Relaxed structures from a DFT study of interstitial Na at the antiphase boundary on (110) in InAs (F-43m)

They can include metastable forms and reference structures, such as a clean host or a free molecule. Learned potentials proposed many of the starting structures, and made any amorphous part.

A guest at one site (As64In64Na, charge +1), relaxed in r2SCAN:
129
Lattice="8.6396 -6.1091 0 8.6396 6.1091 0 0 0 34.6394" pbc="T T T"
As 4.327 -1.234 0.996
As 8.645 -1.233 0.993
As 12.965 -1.233 0.993
As 8.644 4.875 0.996
In 6.486 -2.757 1.062
In 10.805 -2.755 1.054
In 6.484 3.352 1.062
In 10.805 3.355 1.06
In 8.645 -5.81 3.135
In 4.326 0.299 3.135
In 8.647 0.305 3.129
In 12.964 0.304 3.129
As 6.486 -4.288 3.228
As 10.805 -4.29 3.214
As 6.485 1.821 3.228
As 10.805 1.825 3.226
In 10.804 -2.729 5.346
As 4.323 -1.214 5.298
As 8.647 -1.212 5.288
As 12.962 -1.212 5.288
As 8.646 4.895 5.298
In 6.486 -2.722 5.363
In 6.483 3.387 5.363
In 10.804 3.377 5.372
As 6.495 -4.364 7.506
As 10.808 -4.39 7.471
In 8.637 0.169 7.53
In 12.981 0.169 7.529
As 6.482 1.745 7.506
As 10.808 1.723 7.509
In 8.639 -5.957 7.552
In 4.338 0.153 7.551
As 10.805 -3.153 9.58
In 4.315 -1.674 9.633
In 8.593 -1.632 9.622
In 13.017 -1.632 9.622
In 8.655 4.434 9.633
As 6.477 -3.257 9.696
As 6.493 2.852 9.696
As 10.805 2.852 9.685
In 2.171 1.335 11.635
In 6.479 1.169 11.791
In 10.81 1.226 11.823
In 15.143 1.169 11.79
As 4.303 -0.329 11.923
As 8.66 -0.314 11.917
As 12.961 -0.313 11.917
As 8.679 5.779 11.923
As 6.61 -3.444 13.993
As 10.811 -3.382 14.003
Na 2.172 -0.278 14.04
As 6.371 2.667 13.993
As 10.81 2.779 13.994
In 4.511 -1.954 14.08
In 8.688 -1.806 14.085
In 12.932 -1.804 14.085
In 8.471 4.156 14.08
As 4.296 -0.309 16.225
As 8.654 -0.287 16.238
As 12.964 -0.287 16.238
In 6.469 1.202 16.208
In 15.15 1.201 16.208
In 10.809 1.257 16.176
As 8.684 5.8 16.225
In 2.17 1.382 16.38
As 6.487 -3.343 18.335
As 6.492 2.766 18.335
As 10.809 2.755 18.346
In 4.319 -1.823 18.412
In 8.61 -1.773 18.432
In 13.009 -1.773 18.432
In 8.66 4.286 18.412
As 10.809 -3.251 18.484
In 10.808 1.236 20.507
In 6.481 1.255 20.509
In 15.136 1.255 20.508
As 4.337 -0.294 20.571
As 8.638 -0.27 20.595
As 12.979 -0.27 20.595
In 2.169 1.208 20.561
As 8.64 5.815 20.571
As 6.493 -3.352 22.659
As 10.809 -3.35 22.675
In 4.331 -1.841 22.742
As 6.486 2.757 22.659
As 10.809 2.755 22.65
In 8.648 4.268 22.743
In 8.647 -1.836 22.751
In 12.971 -1.836 22.751
As 4.325 -0.189 24.863
As 8.647 -0.184 24.867
As 12.964 -0.184 24.867
In 2.166 1.386 24.937
In 6.484 1.385 24.923
In 10.806 1.392 24.92
In 15.127 1.385 24.923
As 8.647 5.92 24.863
In 6.489 -2.897 26.996
In 10.807 -2.895 27.005
As 4.329 -1.325 27.036
As 8.648 -1.322 27.038
As 12.967 -1.322 27.038
In 6.486 3.212 26.996
In 10.808 3.214 26.996
As 8.646 4.785 27.036
In 8.645 -5.783 29.167
In 4.327 0.326 29.167
In 8.645 0.328 29.168
In 12.966 0.328 29.168
As 6.486 -4.268 29.251
As 10.806 -4.271 29.254
As 6.485 1.841 29.251
As 10.806 1.841 29.25
As 4.327 -1.233 31.316
As 8.646 -1.232 31.315
As 12.965 -1.232 31.315
As 8.646 4.876 31.316
In 6.487 -2.753 31.404
In 10.806 -2.753 31.404
In 6.485 3.356 31.404
In 10.806 3.356 31.404
In 8.645 -5.812 33.474
As 6.486 -4.288 33.548
As 10.806 -4.29 33.546
In 4.327 0.298 33.474
In 8.645 0.299 33.473
In 12.966 0.299 33.473
As 6.486 1.821 33.548
As 10.806 1.821 33.548

A guest at one site (As64In64Na, charge +1), relaxed in r2SCAN:
129
Lattice="8.6396 -6.1091 0 8.6396 6.1091 0 0 0 34.6394" pbc="T T T"
In 6.479 -2.758 1.042
In 10.798 -2.757 1.037
As 4.319 -1.237 0.977
As 8.639 -1.235 0.977
As 12.958 -1.235 0.977
In 6.478 3.351 1.042
In 10.798 3.351 1.043
As 8.638 4.873 0.977
In 8.638 -5.811 3.111
In 4.32 0.299 3.111
In 8.638 0.303 3.109
In 12.958 0.303 3.109
As 6.48 -4.289 3.21
As 10.798 -4.292 3.201
As 6.477 1.82 3.21
As 10.798 1.822 3.211
In 6.48 -2.728 5.346
In 10.798 -2.718 5.325
As 4.32 -1.218 5.271
As 8.638 -1.21 5.272
As 12.959 -1.21 5.272
In 6.477 3.381 5.346
In 10.798 3.38 5.35
As 8.637 4.891 5.271
As 10.798 -4.408 7.435
In 8.622 -5.964 7.522
As 6.48 -4.37 7.492
In 4.335 0.145 7.522
In 8.64 0.175 7.511
In 12.957 0.175 7.511
As 6.477 1.739 7.492
As 10.798 1.743 7.501
As 10.798 -3.31 9.609
In 4.321 -1.652 9.618
In 8.589 -1.651 9.579
In 13.007 -1.652 9.579
In 8.636 4.457 9.618
As 6.463 -3.25 9.675
As 6.494 2.859 9.675
As 10.798 2.89 9.669
In 2.159 1.126 11.838
In 6.419 1.264 11.83
In 10.798 1.321 11.834
In 15.177 1.264 11.83
Na 10.798 -1.83 11.858
As 4.334 -0.34 11.918
As 8.59 -0.256 11.92
As 13.006 -0.257 11.92
As 8.623 5.769 11.918
As 6.467 -3.35 14.015
As 6.489 2.759 14.015
As 10.798 2.784 14.026
As 10.798 -3.389 14.066
In 4.32 -1.81 14.108
In 8.591 -1.801 14.148
In 13.006 -1.801 14.148
In 8.637 4.299 14.108
In 6.475 1.247 16.2
In 10.798 1.247 16.192
In 15.122 1.247 16.2
As 4.33 -0.295 16.257
As 8.637 -0.273 16.273
As 12.959 -0.273 16.273
In 2.159 1.198 16.256
As 8.627 5.814 16.257
As 6.48 -3.339 18.349
As 6.477 2.77 18.349
As 10.798 2.77 18.344
As 10.798 -3.333 18.358
In 4.32 -1.82 18.431
In 8.634 -1.815 18.436
In 12.962 -1.815 18.436
In 8.637 4.289 18.431
In 2.159 1.234 20.508
In 6.477 1.234 20.501
In 10.798 1.237 20.499
In 15.12 1.234 20.501
As 4.318 -0.288 20.58
As 8.639 -0.284 20.584
As 12.957 -0.284 20.584
As 8.639 5.821 20.58
As 6.479 -3.358 22.645
As 10.798 -3.356 22.65
As 6.478 2.751 22.645
As 10.798 2.751 22.645
In 4.319 -1.845 22.738
In 8.638 -1.844 22.74
In 12.959 -1.844 22.74
In 8.638 4.264 22.738
As 4.319 -0.192 24.855
As 8.638 -0.191 24.856
As 12.958 -0.191 24.856
In 2.159 1.381 24.911
In 6.478 1.383 24.909
In 10.798 1.382 24.909
In 15.119 1.383 24.909
As 8.638 5.918 24.855
In 6.479 -2.901 26.982
In 10.798 -2.9 26.982
As 4.319 -1.328 27.026
As 8.638 -1.328 27.027
As 12.958 -1.328 27.027
In 6.478 3.209 26.982
In 10.798 3.208 26.981
As 8.638 4.781 27.026
In 8.638 -5.785 29.151
As 6.479 -4.272 29.237
As 10.798 -4.273 29.237
In 4.319 0.324 29.151
In 8.638 0.324 29.152
In 12.958 0.324 29.152
As 6.478 1.837 29.237
As 10.798 1.837 29.237
As 4.319 -1.236 31.301
As 8.639 -1.235 31.301
As 12.958 -1.235 31.301
As 8.638 4.874 31.301
In 6.479 -2.755 31.387
In 10.798 -2.755 31.386
In 6.478 3.354 31.387
In 10.798 3.354 31.387
In 8.638 -5.813 33.455
As 6.479 -4.291 33.533
As 10.798 -4.292 33.53
In 4.319 0.296 33.455
In 8.638 0.297 33.455
In 12.958 0.297 33.455
As 6.478 1.818 33.533
As 10.798 1.818 33.533

A guest at one site (As64In64Na, charge +1), relaxed in r2SCAN:
129
Lattice="8.6396 -6.1091 0 8.6396 6.1091 0 0 0 34.6394" pbc="T T T"
In 6.473 -2.78 1.04
As 4.313 -1.256 0.959
As 8.629 -1.257 0.977
As 12.953 -1.256 0.985
In 10.793 3.329 1.04
As 8.637 4.852 0.977
In 10.791 -2.776 1.05
In 6.475 3.333 1.05
In 8.64 -5.844 3.115
In 4.313 0.316 3.06
In 8.626 0.265 3.115
In 12.952 0.279 3.119
As 6.483 -4.323 3.202
As 10.785 -4.3 3.227
As 6.48 1.809 3.227
As 10.782 1.786 3.202
As 4.313 -1.331 5.131
In 6.517 -2.784 5.348
As 8.64 -1.227 5.296
As 12.952 -1.225 5.287
In 10.749 3.324 5.348
As 8.626 4.882 5.296
In 10.801 -2.746 5.377
In 6.465 3.364 5.377
In 4.313 -0.041 7.346
In 8.647 -5.946 7.537
As 6.479 -4.387 7.515
As 10.817 -4.385 7.526
In 8.617 0.163 7.538
In 12.952 0.159 7.524
As 6.448 1.725 7.525
As 10.786 1.722 7.515
In 4.313 -1.741 9.635
In 8.555 -1.61 9.648
In 8.71 4.499 9.647
As 6.478 -3.282 9.708
As 10.724 -3.192 9.723
In 12.953 -1.568 9.67
As 10.787 2.828 9.708
As 6.541 2.917 9.723
Na 4.313 1.365 9.766
As 4.313 -0.313 11.947
In 2.072 1.228 11.947
In 6.554 1.227 11.948
In 10.796 1.218 11.873
In 15.109 1.218 11.873
As 8.66 -0.33 11.955
As 12.952 -0.294 11.966
As 8.606 5.779 11.955
As 6.476 -3.342 14.02
As 10.79 2.767 14.02
As 10.789 -3.328 14.065
In 4.313 -1.832 14.133
In 8.626 -1.814 14.14
In 12.952 -1.81 14.125
As 6.476 2.781 14.064
In 8.639 4.295 14.14
In 2.153 1.235 16.223
In 6.473 1.235 16.222
In 10.795 1.242 16.198
In 15.109 1.242 16.198
As 4.313 -0.287 16.258
As 8.634 -0.28 16.27
As 12.952 -0.284 16.264
As 8.631 5.829 16.27
As 6.473 -3.341 18.348
As 10.792 2.769 18.348
As 10.794 -3.338 18.361
In 4.313 -1.821 18.427
In 8.633 -1.819 18.433
In 12.952 -1.815 18.433
As 6.471 2.771 18.361
In 8.632 4.29 18.433
In 2.153 1.23 20.507
In 6.472 1.23 20.507
In 10.792 1.232 20.499
In 15.113 1.232 20.499
As 4.313 -0.291 20.58
As 8.633 -0.29 20.584
As 12.952 -0.287 20.585
As 8.633 5.82 20.584
As 6.473 -3.364 22.647
As 10.792 2.746 22.647
As 10.793 -3.363 22.652
In 4.313 -1.852 22.734
In 8.633 -1.851 22.738
In 12.952 -1.85 22.738
As 6.472 2.746 22.652
In 8.632 4.259 22.738
As 4.313 -0.2 24.855
As 8.633 -0.2 24.858
As 12.953 -0.2 24.858
In 2.154 1.373 24.911
In 6.472 1.373 24.911
In 10.793 1.373 24.907
In 15.113 1.373 24.907
As 8.633 5.909 24.858
In 6.473 -2.912 26.98
In 10.793 -2.912 26.983
As 4.313 -1.339 27.025
As 8.633 -1.339 27.028
As 12.952 -1.339 27.029
In 6.473 3.198 26.983
In 10.793 3.197 26.98
As 8.633 4.77 27.028
In 4.313 0.313 29.146
In 8.633 -5.798 29.152
As 6.473 -4.286 29.237
As 10.792 -4.284 29.241
In 8.632 0.311 29.152
In 12.953 0.311 29.152
As 6.473 1.825 29.24
As 10.792 1.823 29.237
As 4.313 -1.252 31.292
As 12.953 -1.252 31.302
As 8.632 -1.25 31.303
As 8.634 4.859 31.303
In 6.473 -2.772 31.386
In 10.792 -2.77 31.391
In 6.474 3.339 31.39
In 10.793 3.338 31.386
In 4.313 0.28 33.44
In 8.634 -5.828 33.456
As 6.471 -4.311 33.532
As 10.794 -4.306 33.538
In 8.631 0.281 33.456
In 12.953 0.275 33.457
As 6.472 1.803 33.538
As 10.794 1.798 33.532

A guest at one site (As64In64Na, charge +1), relaxed in r2SCAN:
129
Lattice="8.6396 -6.1091 0 8.6396 6.1091 0 0 0 34.6394" pbc="T T T"
As 4.32 -1.253 1.021
As 8.641 -1.256 1.034
As 12.957 -1.256 1.034
As 8.638 4.856 1.021
In 6.479 -2.775 1.105
In 10.799 -2.779 1.106
In 6.479 3.334 1.105
In 10.799 3.336 1.1
In 8.638 -5.826 3.172
In 4.32 0.283 3.172
In 8.639 0.285 3.18
In 12.958 0.285 3.18
As 6.479 -4.304 3.257
As 10.799 -4.307 3.258
As 6.479 1.805 3.257
As 10.799 1.807 3.252
As 4.32 -1.23 5.32
As 8.639 -1.231 5.325
As 12.958 -1.231 5.325
As 8.638 4.879 5.32
In 6.479 -2.743 5.41
In 10.799 -2.744 5.41
In 6.479 3.366 5.41
In 10.799 3.367 5.406
As 6.479 -4.394 7.531
As 10.799 -4.394 7.531
As 6.48 1.715 7.531
As 10.799 1.716 7.527
In 8.639 -5.967 7.58
In 4.32 0.142 7.58
In 8.64 0.143 7.584
In 12.959 0.143 7.583
As 6.48 -3.255 9.701
As 10.8 -3.255 9.701
In 4.321 -1.682 9.653
In 8.64 -1.682 9.656
In 12.96 -1.682 9.656
As 6.48 2.854 9.701
As 10.8 2.854 9.697
In 8.64 4.427 9.653
In 2.161 1.204 11.825
In 6.481 1.205 11.824
In 10.801 1.202 11.818
In 15.12 1.205 11.824
As 4.321 -0.308 11.91
As 8.64 -0.309 11.913
As 12.961 -0.309 11.913
As 8.64 5.801 11.91
As 6.48 -3.344 13.976
As 10.801 -3.342 13.975
As 6.482 2.765 13.976
As 10.801 2.767 13.964
In 4.321 -1.822 14.059
In 8.64 -1.824 14.063
In 12.962 -1.824 14.063
In 8.641 4.287 14.059
In 2.161 1.24 16.13
In 6.483 1.234 16.129
In 10.801 1.235 16.112
In 15.119 1.234 16.129
As 4.319 -0.283 16.205
As 8.642 -0.288 16.211
As 12.96 -0.288 16.211
As 8.642 5.826 16.205
As 6.477 -3.336 18.289
As 10.801 -3.339 18.297
As 6.485 2.773 18.289
As 10.801 2.771 18.271
In 4.321 -1.814 18.352
In 8.639 -1.818 18.362
In 12.962 -1.818 18.362
In 8.641 4.295 18.352
In 2.161 1.236 20.431
In 6.488 1.25 20.427
In 10.801 1.199 20.373
In 15.113 1.25 20.427
As 4.331 -0.271 20.514
As 8.633 -0.294 20.539
As 12.968 -0.294 20.539
As 8.63 5.838 20.514
As 10.8 2.847 22.443
As 6.487 -3.367 22.608
As 10.8 -3.369 22.6
As 6.474 2.742 22.608
In 4.365 -1.809 22.66
In 8.648 -1.848 22.689
In 12.952 -1.848 22.689
In 8.596 4.3 22.66
In 10.8 1.556 24.657
As 4.327 -0.207 24.827
As 8.665 -0.209 24.837
As 12.935 -0.209 24.837
In 2.161 1.356 24.836
In 6.496 1.353 24.85
In 15.105 1.352 24.85
As 8.633 5.902 24.827
In 10.799 3.256 26.947
In 6.402 -2.984 26.96
In 10.799 -3.026 26.982
As 8.571 -1.402 27.035
As 13.028 -1.402 27.035
As 4.325 -1.312 27.02
In 6.558 3.125 26.96
As 8.635 4.797 27.02
Na 10.8 0.15 27.079
In 8.643 -5.812 29.185
In 4.316 0.297 29.185
As 6.507 -4.263 29.267
As 10.799 -4.299 29.279
In 8.558 0.288 29.259
In 13.041 0.288 29.259
As 6.452 1.846 29.267
As 10.799 1.829 29.259
As 4.322 -1.252 31.332
As 8.636 4.857 31.332
In 10.799 -2.784 31.438
As 8.636 -1.266 31.377
As 12.962 -1.266 31.377
In 10.799 3.348 31.444
In 6.472 -2.78 31.452
In 6.486 3.329 31.452
In 8.642 -5.836 33.51
In 4.316 0.274 33.51
In 8.639 0.28 33.535
In 12.959 0.28 33.535
As 6.481 -4.314 33.582
As 10.799 -4.309 33.576
As 6.477 1.796 33.582
As 10.799 1.803 33.57
